Relaxed structures from a DFT study of these cases:
- an O vacancy with added F near the interface of amorphous HfO2 on amorphous In3GaZn2O8
- an O vacancy near the interface of amorphous HfO2 on amorphous In3GaZn2O8

They can include metastable forms and reference structures, such as a clean host or a free molecule. Learned potentials proposed many of the starting structures, and made any amorphous part.

A periodic cell (Ga10Hf40In30O159Zn20, charge +1, net moment 1 μB), relaxed in r2SCAN:
259
Lattice="11 0 0 0 11 0 0 0 26.6804" pbc="T T T"
O 4.375 5.686 0.292
In 1.795 9.174 0.26
O 4.132 0.192 0.565
O 3.592 8.264 0.65
Ga 0.926 4.131 0.747
O 10.562 5.46 0.963
Zn 4.899 1.891 1.113
In 9.759 1.989 1.071
O 0.377 7.832 1.137
O 6.876 10.048 1.142
O 7.056 5.238 1.385
Zn 6.851 7.273 1.43
O 8.793 7.44 1.596
In 9.825 9.37 1.752
O 0.856 10.294 1.826
In 4.834 9.639 1.939
O 0.624 2.702 1.973
O 2.005 5.104 1.963
In 3.725 6.535 2.057
O 9.207 0.331 2.328
In 1.854 1.036 2.435
O 6.452 2.253 2.391
Zn 5.93 4.096 2.426
In 8.896 5.321 2.362
Ga 0.765 6.474 2.409
Zn 7.237 0.4 2.465
O 3.58 2.233 2.6
O 5.407 7.685 2.719
O 9.149 3.232 2.788
O 2.171 7.375 3.222
O 3.161 10.434 3.151
Zn 3.065 3.918 3.382
O 4.667 5.081 3.438
O 5.79 10.722 3.616
O 10.543 5.94 3.681
In 1.601 9.221 3.817
O 10.352 9.115 3.872
Zn 4.32 0.911 3.966
Zn 7.709 2.511 3.956
In 10.989 3.537 4.061
O 7.909 5.663 4.244
O 0.669 1.341 4.287
In 9.945 0.128 4.535
In 5.769 6.628 4.661
In 9.248 7.421 4.685
O 1.862 4.039 4.837
O 7.289 8.139 4.844
O 8.014 0.735 4.88
In 6.637 9.952 5.401
O 3.48 1.399 5.568
O 7.019 3.139 5.66
O 9.757 3.702 5.685
O 3.847 6.959 5.691
Ga 8.059 4.703 5.884
O 1.865 9.266 5.864
In 1.528 1.205 6.299
In 2.613 5.332 6.293
O 6.306 5.552 6.367
O 4.76 9.747 6.421
O 10.672 0.072 6.529
O 9.874 7.991 6.568
Ga 3.393 8.483 6.621
In 7.634 1.487 6.935
Zn 5.48 3.619 6.898
Ga 4.249 0.451 6.978
Zn 0.311 9.19 7.027
O 7.53 10.414 7.221
O 5.581 1.605 7.436
O 3.818 4.268 7.543
O 8.793 5.359 7.479
O 0.986 5.591 7.498
In 10.561 4.026 7.707
O 2.71 0.332 7.945
O 0.836 2.307 7.959
Ga 9.122 7.102 7.958
O 9.066 2.358 8.095
Zn 6.358 6.091 8.187
O 2.894 8.093 8.357
In 10.282 0.597 8.582
O 6.332 4.101 8.807
O 7.511 7.612 8.752
O 0.493 9.787 8.891
Zn 1.451 6.751 9.015
In 7.026 9.734 9.113
O 10.392 7.057 9.3
Zn 2.112 1.978 9.396
Zn 5.43 1.352 9.459
In 4.319 4.477 9.597
In 2.626 9.832 9.552
O 4.969 10.416 9.601
O 7.292 1.207 9.73
In 8.009 3.377 9.769
O 10.039 4.269 9.819
O 5.278 6.442 9.834
O 9.054 10.052 9.756
O 3.982 2.459 9.907
O 2.645 5.665 10.251
Ga 10.501 8.819 10.281
O 10.433 1.23 10.529
O 1.322 8.026 10.73
O 2.312 0.484 10.771
Ga 9.791 5.934 10.794
In 7.004 7.098 11.008
In 3.754 7.237 11.067
O 1.65 2.987 11.214
O 7.993 5.285 11.171
O 6.644 9.126 11.185
In 8.539 0.587 11.279
O 9.155 7.682 11.355
In 10.602 3.06 11.604
O 3.533 9.182 11.61
Ga 5.143 10.151 11.572
O 8.492 2.715 11.782
Zn 0.756 0.399 11.857
In 3.561 1.938 11.955
O 4.06 4.094 12.095
In 2.033 4.818 12.122
O 10.801 9.71 12.097
O 5.436 0.909 12.248
O 10.869 5.272 12.19
O 5.375 6.795 12.539
In 1.343 8.363 12.803
Zn 8.045 4.244 12.899
In 9.128 8.81 13.126
O 8.081 10.72 13.07
O 10.802 1.518 13.156
O 2.57 6.606 13.225
Ga 4.987 5.132 13.256
O 2.604 1.002 13.588
O 5.199 9.861 13.675
O 6.398 4.123 13.801
O 10.709 7.534 13.902
O 1.218 3.94 13.965
Zn 5.862 8.059 13.994
O 7.714 7.715 14.088
Hf 6.361 0.419 14.219
Zn 3.376 10.368 14.333
O 9.2 4.615 14.405
Hf 10.979 5.615 14.378
Zn 9.761 0.715 14.667
Hf 1.165 2.045 14.678
O 2.231 8.78 14.704
O 4.315 5.301 14.999
O 5.203 1.937 15.086
Hf 3.147 6.989 15.346
O 8.074 0.43 15.423
O 0.463 10.942 15.38
Zn 8.286 6.728 15.578
O 10.413 2.421 15.661
O 4.899 7.982 15.69
Hf 5.81 3.904 15.759
O 1.496 5.921 15.837
O 2.459 2.376 16.212
O 5.839 10.744 16.166
O 10.003 5.97 16.257
O 3.104 10.71 16.298
O 7.475 2.812 16.378
Hf 9.246 3.871 16.397
O 6.942 5.457 16.385
Hf 1.348 9.733 16.642
Hf 4.325 1.199 16.811
O 7.648 7.957 17.066
Hf 5.821 8.943 17.216
Hf 7.79 0.925 17.326
O 4.628 3.432 17.343
O 2.518 7.822 17.314
O 10.806 8.294 17.389
O 0.154 4.115 17.563
Hf 0.65 6.424 17.643
O 9.486 10.667 17.681
Hf 2.031 3.318 17.892
O 9.249 2.071 18.235
O 8.641 4.646 18.193
O 5.912 1.263 18.26
Hf 7.069 6.002 18.352
O 5.311 7.363 18.427
Hf 9.048 8.793 18.358
O 1.291 10.657 18.471
O 4.504 9.891 18.556
O 7.239 10.042 18.557
O 3.347 1.864 18.652
O 2.201 5.181 18.712
O 0.879 2.14 19.109
Hf 10.488 0.554 19.22
Hf 3.591 8.139 19.316
Hf 5.21 2.957 19.382
Hf 10.076 3.672 19.377
O 6.041 4.747 19.389
O 10.693 5.875 19.481
O 8.354 7.151 19.475
O 1.486 7.719 19.75
Hf 2.502 0.624 20.049
O 9.985 9.442 20.072
Hf 5.96 10.74 20.074
O 6.811 2.268 20.41
Hf 1.546 5.777 20.616
O 3.642 6.591 20.647
O 4.491 1.018 20.706
O 9.795 1.934 20.69
O 8.726 4.475 20.687
O 2.752 9.677 20.745
O 5.177 9.068 20.939
O 0.643 0.163 20.984
O 0.473 4.011 21.01
O 4.281 3.643 21.092
Hf 9.342 6.313 21.105
Hf 0.745 9.057 21.217
O 7.382 10.689 21.47
O 2.273 1.902 21.681
Hf 7.477 3.414 21.818
O 0.13 6.968 21.893
Hf 0.289 2.157 22.026
O 8.081 7.581 22.034
Hf 4.403 5.437 22.155
O 6.435 5.119 22.31
O 2.285 5.582 22.504
Hf 4.083 2.112 22.6
Hf 3.997 9.07 22.577
Hf 8.329 9.475 22.613
O 2.033 8.515 22.849
O 10.323 9.402 22.886
O 8.892 5.36 23.049
O 4.25 0.011 23.108
O 6.162 2.267 23.136
O 8.805 2.649 23.215
O 4.909 7.247 23.227
O 0.365 0.798 23.637
O 4.053 3.991 23.579
Hf 7.25 6.48 23.711
O 0.36 3.3 23.782
Hf 1.353 6.803 23.804
O 7.282 8.552 24.125
O 8.572 10.847 24.344
Hf 7.454 1.627 24.46
O 3.123 1.828 24.528
Hf 9.648 4.186 24.562
O 4.016 9.107 24.774
Hf 10.694 10.241 24.758
O 5.808 5.616 24.942
O 10.95 5.821 24.907
O 2.843 6.242 25.007
Hf 3.944 0.072 25.204
Hf 1.058 1.957 25.194
O 0.527 8.327 25.244
O 6.139 0.252 25.299
O 8.449 6.024 25.471
Hf 4.564 7.265 25.521
Hf 3.883 4.246 25.556
O 1.835 10.772 25.552
O 8.082 3.114 25.657
Hf 7.297 9.639 25.887
O 10.571 0.759 26.188
O 10.65 3.276 26.228
O 9.31 9.138 26.244
O 2.208 3.427 26.297
Zn 6.808 4.53 26.282
Hf 10.055 7.045 26.314
O 5.29 3.094 26.35
O 6.245 7.997 26.406

A periodic cell (Ga10Hf40In30O159Zn20, charge +2), relaxed in r2SCAN:
259
Lattice="11 0 0 0 11 0 0 0 26.6804" pbc="T T T"
In 1.65 9.235 0.235
O 4.34 5.694 0.296
O 4.477 0.127 0.635
O 3.41 8.247 0.654
Ga 0.903 4.142 0.761
In 9.652 2.044 0.999
O 10.537 5.462 0.968
Zn 4.91 1.93 1.136
O 0.266 7.87 1.114
O 7.547 10.106 1.119
O 6.992 5.251 1.403
Zn 6.784 7.258 1.45
O 8.721 7.438 1.546
In 9.587 9.494 1.68
O 0.687 10.306 1.844
O 0.546 2.721 1.976
O 1.944 5.106 2.005
In 4.656 9.535 1.959
In 3.628 6.512 2.051
In 8.85 5.365 2.346
O 9.229 0.545 2.441
In 1.739 1.042 2.388
Ga 0.682 6.503 2.376
Zn 7.199 0.434 2.452
O 3.499 2.205 2.545
O 6.402 2.271 2.464
Zn 5.897 4.118 2.463
O 5.314 7.661 2.734
O 9.089 3.298 2.76
O 3.026 10.434 3.097
O 2.076 7.405 3.203
Zn 3.021 3.876 3.387
O 4.599 5.067 3.452
O 5.727 10.661 3.498
O 10.476 5.993 3.676
In 1.423 9.239 3.739
O 10.176 9.168 3.822
Zn 4.243 0.862 3.897
Zn 7.714 2.537 3.973
In 10.944 3.545 4.021
O 7.848 5.672 4.24
O 0.635 1.341 4.283
In 9.874 0.185 4.525
In 5.703 6.622 4.67
In 9.174 7.446 4.667
O 1.808 4.025 4.83
O 7.214 8.147 4.809
O 7.913 0.724 4.882
In 6.57 9.963 5.352
O 3.447 1.389 5.514
O 9.716 3.677 5.644
O 6.996 3.14 5.675
O 3.775 6.958 5.65
O 1.769 9.304 5.779
Ga 8.023 4.708 5.875
In 1.495 1.18 6.269
In 2.574 5.322 6.282
O 4.681 9.755 6.323
O 6.27 5.563 6.37
O 10.607 0.078 6.504
O 9.832 7.986 6.544
Ga 3.298 8.505 6.53
Ga 4.208 0.452 6.936
Zn 5.453 3.621 6.895
In 7.582 1.47 6.96
Zn 0.26 9.196 7.007
O 7.437 10.393 7.195
O 5.528 1.604 7.418
O 3.791 4.275 7.532
O 8.784 5.346 7.455
O 0.954 5.574 7.489
In 10.537 4.006 7.681
O 2.679 0.313 7.911
O 0.816 2.287 7.937
Ga 9.111 7.084 7.944
O 9.046 2.352 8.072
Zn 6.325 6.09 8.193
O 2.813 8.108 8.263
In 10.266 0.602 8.569
O 7.502 7.589 8.742
O 6.311 4.101 8.796
O 0.46 9.793 8.863
Zn 1.443 6.748 9
In 6.996 9.697 9.094
O 10.382 7.052 9.282
Zn 5.395 1.323 9.441
Zn 2.098 1.957 9.378
In 2.604 9.8 9.535
In 4.298 4.471 9.591
O 4.942 10.391 9.586
O 7.265 1.221 9.688
O 9.022 10.047 9.728
In 7.992 3.382 9.759
O 10.027 4.258 9.8
O 5.262 6.437 9.849
O 3.962 2.45 9.891
O 2.633 5.672 10.246
Ga 10.483 8.819 10.264
O 10.41 1.215 10.523
O 1.313 8.049 10.703
O 2.302 0.462 10.753
Ga 9.791 5.926 10.779
In 7.003 7.084 11.016
In 3.761 7.205 11.13
In 8.497 0.58 11.245
O 1.643 2.967 11.202
O 7.995 5.274 11.162
O 6.623 9.107 11.162
O 9.153 7.676 11.342
In 10.593 3.046 11.589
O 3.521 9.165 11.615
Ga 5.129 10.132 11.568
Zn 0.743 0.395 11.837
O 8.484 2.702 11.766
In 3.56 1.917 11.942
O 4.062 4.084 12.08
In 2.031 4.798 12.107
O 10.796 9.707 12.088
O 5.435 0.886 12.233
O 10.87 5.256 12.174
O 5.4 6.775 12.562
In 1.357 8.377 12.79
Zn 8.062 4.232 12.891
O 8.057 10.7 13.03
In 9.135 8.806 13.115
O 10.832 1.52 13.159
O 2.601 6.61 13.19
Ga 5.003 5.1 13.252
O 2.641 1.002 13.607
O 5.208 9.844 13.681
O 6.415 4.093 13.791
O 10.726 7.525 13.88
O 1.241 3.944 13.961
Zn 5.878 8.045 14.025
O 7.731 7.7 14.077
Hf 6.387 0.384 14.216
O 9.213 4.611 14.397
Hf 10.991 5.609 14.363
Zn 3.398 10.364 14.37
Zn 9.804 0.722 14.669
Hf 1.2 2.046 14.684
O 2.248 8.775 14.707
O 4.348 5.283 15
O 5.234 1.917 15.082
Hf 3.182 6.977 15.323
O 8.128 0.349 15.4
O 0.533 10.976 15.392
Zn 8.301 6.704 15.56
O 10.434 2.417 15.671
O 4.918 7.978 15.719
Hf 5.853 3.875 15.752
O 1.516 5.927 15.813
O 2.498 2.361 16.229
O 5.872 10.722 16.184
O 7.521 2.759 16.35
O 10.021 5.942 16.257
Hf 9.259 3.864 16.398
O 7.02 5.393 16.391
O 3.173 10.665 16.365
Hf 1.362 9.733 16.653
Hf 4.376 1.195 16.809
O 7.679 7.91 17.06
Hf 7.864 0.877 17.303
O 2.563 7.786 17.306
O 10.864 8.249 17.329
Hf 5.884 8.923 17.266
O 4.702 3.414 17.367
O 0.176 4.089 17.572
Hf 0.653 6.359 17.624
O 9.599 10.643 17.66
Hf 2.037 3.262 17.921
O 8.683 4.594 18.219
O 5.975 1.251 18.264
O 9.244 2.004 18.325
Hf 9.119 8.769 18.312
Hf 7.113 5.956 18.365
O 5.344 7.261 18.395
O 7.317 10.036 18.492
O 1.394 10.584 18.513
O 3.394 1.825 18.671
O 2.232 5.155 18.694
O 4.668 9.749 18.771
O 0.88 2.072 19.086
Hf 3.549 8.024 19.17
Hf 10.515 0.482 19.3
Hf 5.229 2.93 19.395
Hf 10.116 3.62 19.406
O 6.171 4.667 19.476
O 10.724 5.835 19.5
O 8.392 7.132 19.456
O 1.51 7.685 19.745
O 10.166 9.341 19.95
Hf 2.63 0.514 20.061
Hf 6.247 10.941 20.123
O 6.823 2.144 20.454
Hf 1.576 5.74 20.609
O 3.708 6.576 20.587
O 4.572 1.001 20.742
O 8.792 4.441 20.747
O 9.9 1.921 20.764
O 2.989 9.555 20.769
O 0.764 0.081 21.012
O 0.581 3.963 20.996
O 8.018 10.8 21.019
O 4.322 3.651 21.102
Hf 9.365 6.32 21.119
Hf 0.79 8.999 21.213
O 2.352 1.868 21.637
O 5.872 9.547 21.659
Hf 7.467 3.409 21.811
O 0.165 6.963 21.892
Hf 0.412 2.122 22.045
O 8.014 7.542 22.005
Hf 4.422 5.476 22.151
O 6.457 5.098 22.368
O 2.323 5.619 22.499
Hf 7.994 9.489 22.457
Hf 4.101 2.149 22.634
Hf 4.084 9.167 22.643
O 10.079 9.36 22.77
O 2.037 8.566 22.874
O 6.169 2.244 23.15
O 8.99 5.427 23.068
O 4.156 0.102 23.202
O 4.828 7.269 23.222
O 8.728 2.757 23.3
O 4.099 4.047 23.594
O 0.481 0.687 23.677
Hf 7.308 6.455 23.72
O 0.359 3.236 23.789
Hf 1.378 6.857 23.791
O 7.179 8.456 24.204
O 8.407 10.851 24.196
Hf 7.436 1.673 24.531
O 3.161 1.932 24.578
Hf 9.691 4.199 24.587
Hf 10.427 10.2 24.575
O 4 9.181 24.803
O 10.974 5.872 24.913
O 5.847 5.734 25.008
O 2.834 6.268 25.023
O 0.531 8.46 25.188
Hf 3.982 0.16 25.29
O 6.144 0.301 25.335
Hf 1.063 1.881 25.264
O 8.46 5.911 25.509
Hf 4.531 7.294 25.524
Hf 3.844 4.24 25.566
O 8.142 3.044 25.842
Hf 7.226 9.643 25.872
O 2.033 0.086 25.995
O 9.234 9.032 26.048
O 10.424 0.706 26.105
O 10.681 3.256 26.228
O 5.301 3.112 26.342
O 2.195 3.429 26.341
Zn 6.822 4.539 26.291
Hf 10.025 7.074 26.298
O 6.001 8.251 26.651

A periodic cell (Ga10Hf40In30O159Zn20, charge +2), relaxed in HSE06:
259
Lattice="11 0 0 0 11 0 0 0 26.6804" pbc="T T T"
In 1.638 9.269 0.245
O 4.335 5.76 0.29
O 4.513 0.124 0.639
O 3.396 8.291 0.66
Ga 0.878 4.157 0.753
O 10.535 5.487 0.963
In 9.761 1.988 1.078
O 0.25 7.911 1.12
O 7.603 10.144 1.095
Zn 4.907 1.923 1.166
O 7.022 5.267 1.391
Zn 6.784 7.274 1.436
O 8.723 7.456 1.556
In 9.594 9.487 1.699
O 0.697 10.333 1.873
O 0.598 2.73 1.995
O 1.942 5.134 1.972
In 3.627 6.543 2.046
In 4.638 9.549 1.975
In 8.86 5.368 2.348
Zn 7.196 0.43 2.449
Zn 5.901 4.129 2.412
Ga 0.678 6.521 2.358
O 9.241 0.534 2.482
In 1.754 1.046 2.458
O 6.423 2.281 2.479
O 3.504 2.199 2.586
O 5.309 7.681 2.732
O 9.135 3.304 2.772
O 3.028 10.432 3.122
O 2.072 7.42 3.18
Zn 3.024 3.913 3.351
O 4.612 5.09 3.415
O 5.733 10.658 3.512
O 10.475 6.018 3.66
In 1.423 9.233 3.744
O 10.181 9.172 3.837
Zn 4.25 0.857 3.933
Zn 7.737 2.531 3.977
In 10.96 3.563 4.048
O 7.871 5.675 4.243
O 0.627 1.354 4.319
In 9.881 0.177 4.55
In 5.7 6.618 4.665
In 9.17 7.448 4.664
O 1.821 4.078 4.801
O 7.209 8.14 4.812
O 7.926 0.71 4.899
In 6.572 9.95 5.361
O 3.431 1.353 5.549
O 7.023 3.135 5.684
O 9.739 3.699 5.657
O 3.773 6.947 5.658
O 1.766 9.284 5.775
Ga 8.033 4.708 5.875
In 1.495 1.136 6.301
In 2.575 5.314 6.293
O 4.682 9.745 6.324
O 6.279 5.562 6.353
O 10.613 0.057 6.518
O 9.833 7.952 6.541
Ga 3.298 8.498 6.532
Zn 5.473 3.618 6.905
Ga 4.215 0.429 6.966
In 7.581 1.461 6.96
Zn 0.256 9.174 7.011
O 7.418 10.394 7.202
O 5.534 1.596 7.412
O 3.814 4.297 7.531
O 8.781 5.327 7.465
O 0.969 5.536 7.511
In 10.539 3.986 7.689
O 2.684 0.282 7.934
O 0.819 2.265 7.94
Ga 9.119 7.058 7.948
O 9.054 2.322 8.063
Zn 6.336 6.071 8.187
O 2.796 8.113 8.259
In 10.26 0.588 8.581
O 7.508 7.575 8.734
O 6.32 4.095 8.807
O 0.439 9.78 8.871
Zn 1.45 6.732 9.016
In 7.007 9.669 9.092
O 10.379 7.035 9.291
Zn 5.412 1.33 9.444
Zn 2.102 1.939 9.39
In 4.299 4.467 9.583
In 2.579 9.776 9.551
O 4.995 10.398 9.569
O 7.281 1.273 9.717
O 9.009 10.051 9.738
In 8.002 3.375 9.759
O 10.02 4.24 9.798
O 3.968 2.455 9.897
O 5.264 6.416 9.853
O 2.651 5.668 10.267
Ga 10.473 8.808 10.273
O 10.408 1.201 10.528
O 1.295 8.049 10.714
O 2.305 0.444 10.76
Ga 9.791 5.911 10.784
In 7 7.06 11
In 8.496 0.591 11.25
O 1.643 2.96 11.203
O 8.001 5.271 11.164
In 3.786 7.179 11.156
O 6.619 9.07 11.151
O 9.149 7.666 11.337
O 3.546 9.143 11.549
Ga 5.142 10.121 11.542
In 10.602 3.032 11.581
Zn 0.737 0.38 11.843
O 8.51 2.707 11.77
In 3.562 1.906 11.937
O 4.05 4.065 12.104
In 2.035 4.783 12.111
O 10.79 9.69 12.103
O 5.425 0.869 12.224
O 10.876 5.237 12.167
O 5.414 6.749 12.566
In 1.327 8.333 12.793
Zn 8.057 4.218 12.899
O 8.046 10.689 13.012
In 9.12 8.795 13.098
O 10.845 1.522 13.163
O 2.614 6.605 13.178
Ga 4.994 5.085 13.264
O 2.653 1.006 13.601
O 5.2 9.836 13.668
O 6.41 4.089 13.8
O 10.707 7.498 13.866
O 1.251 3.947 13.96
Zn 5.88 8.042 14.018
O 7.739 7.739 14.116
Hf 6.384 0.371 14.207
O 9.207 4.607 14.408
Hf 10.984 5.589 14.363
Zn 3.391 10.354 14.364
Zn 9.817 0.741 14.692
Hf 1.214 2.044 14.676
O 2.235 8.765 14.691
O 4.35 5.284 15.008
O 5.248 1.909 15.088
Hf 3.18 6.977 15.325
O 8.122 0.375 15.387
O 0.545 10.985 15.404
Zn 8.297 6.704 15.575
O 10.456 2.437 15.665
O 4.913 7.975 15.717
Hf 5.859 3.873 15.76
O 1.511 5.933 15.809
O 2.509 2.361 16.225
O 5.877 10.713 16.179
O 10.025 5.933 16.255
O 7.522 2.764 16.361
Hf 9.262 3.859 16.41
O 7.017 5.39 16.408
O 3.177 10.659 16.36
Hf 1.369 9.732 16.656
Hf 4.375 1.194 16.803
O 7.675 7.9 17.086
Hf 7.857 0.878 17.296
O 2.56 7.788 17.305
O 10.858 8.25 17.335
Hf 5.88 8.916 17.269
O 4.707 3.411 17.37
O 0.178 4.095 17.577
Hf 0.645 6.355 17.62
O 9.581 10.644 17.659
Hf 2.037 3.266 17.911
O 8.693 4.604 18.223
O 5.964 1.245 18.258
O 9.26 2.013 18.294
Hf 9.114 8.774 18.321
Hf 7.114 5.952 18.38
O 5.343 7.252 18.399
O 7.308 10.037 18.489
O 1.39 10.593 18.508
O 3.392 1.833 18.665
O 2.224 5.155 18.692
O 4.671 9.73 18.773
O 0.895 2.078 19.079
Hf 3.547 8.015 19.175
Hf 10.523 0.49 19.281
Hf 5.221 2.921 19.397
Hf 10.122 3.624 19.407
O 6.198 4.643 19.495
O 10.729 5.84 19.506
O 8.392 7.134 19.468
O 1.515 7.689 19.753
O 10.169 9.36 19.945
Hf 2.617 0.535 20.062
Hf 6.232 10.938 20.12
O 6.813 2.136 20.439
Hf 1.572 5.745 20.61
O 3.697 6.564 20.587
O 4.557 1.013 20.734
O 9.915 1.917 20.729
O 8.8 4.446 20.745
O 2.979 9.57 20.766
O 0.761 0.093 21.006
O 0.573 3.964 21.002
O 7.997 10.8 21.016
O 4.341 3.661 21.118
Hf 9.366 6.323 21.123
Hf 0.79 9.009 21.21
O 2.338 1.882 21.645
O 5.86 9.557 21.659
Hf 7.424 3.446 21.77
O 0.166 6.972 21.889
Hf 0.391 2.126 22.047
O 8.026 7.555 22.013
Hf 4.409 5.493 22.174
O 6.445 5.142 22.368
O 2.31 5.627 22.503
Hf 7.993 9.498 22.453
Hf 4.086 2.167 22.64
Hf 4.075 9.194 22.645
O 10.081 9.365 22.769
O 2.029 8.58 22.872
O 6.159 2.273 23.117
O 8.972 5.436 23.064
O 4.16 0.129 23.209
O 8.734 2.758 23.207
O 4.797 7.299 23.216
O 4.095 4.059 23.612
O 0.472 0.696 23.687
Hf 7.303 6.489 23.722
O 0.331 3.229 23.805
Hf 1.371 6.871 23.791
O 7.153 8.494 24.19
O 8.417 10.858 24.184
Hf 7.455 1.697 24.453
O 3.154 1.944 24.59
Hf 9.666 4.21 24.562
Hf 10.424 10.197 24.572
O 4.002 9.215 24.798
O 10.965 5.882 24.91
O 5.829 5.778 24.999
O 2.833 6.295 25.02
O 0.536 8.472 25.198
Hf 3.993 0.185 25.296
O 6.162 0.353 25.323
Hf 1.055 1.885 25.269
O 8.454 5.983 25.486
Hf 4.526 7.338 25.526
Hf 3.815 4.292 25.576
O 8.078 3.152 25.676
Hf 7.23 9.68 25.861
O 2.05 0.106 26.012
O 9.227 9.034 26.019
O 10.441 0.692 26.126
O 10.624 3.237 26.26
O 2.147 3.479 26.301
Zn 6.793 4.574 26.273
Hf 10.018 7.093 26.29
O 5.235 3.194 26.442
O 6.005 8.292 26.648
